Relaxed crystal structures

SrCo3I8 (P-3m1), relaxed in r2SCAN+U:
{"group": "P-3m1", "cell": {"a": 8.392, "c": 7.143}, "sites": [["Sr", "1b", 0, 0, 0.5], ["Co", "3e", 0.5, 0, 0], ["I", "2d", "1/3", "2/3", 0.7864], ["I", "6i", 0.1766, 0.8234, 0.2204]]}

Li2Co3I8 (R-3m), relaxed in r2SCAN+U:
{"group": "R-3m", "cell": {"a": 8.419, "c": 20.407}, "sites": [["Li", "6c", 0, 0, 0.1099], ["Co", "9e", 0.5, 0, 0], ["I", "6c", 0, 0, 0.2532], ["I", "18h", 0.1791, 0.8209, 0.0753]]}

KI (Fm-3m), relaxed in r2SCAN+U:
{"group": "Fm-3m", "cell": {"a": 7.092}, "sites": [["K", "4a", 0, 0, 0], ["I", "4b", 0.5, 0.5, 0.5]]}

Na2Co5I12 (P2/m), relaxed in r2SCAN+U:
{"group": "P2/m", "cell": {"a": 7.188, "b": 12.49, "c": 7.778, "beta": 109.92}, "sites": [["Na", "1a", 0, 0, 0], ["Na", "1g", 0.5, 0, 0.5], ["Co", "1e", 0.5, 0.5, 0], ["Co", "2i", 0, 0.3397, 0], ["Co", "2j", 0.5, 0.171, 0], ["I", "2m", 0.7261, 0, 0.2243], ["I", "2n", 0.2469, 0.5, 0.2131], ["I", "4o", 0.2605, 0.1821, 0.2225], ["I", "4o", 0.7485, 0.336, 0.2113]]}
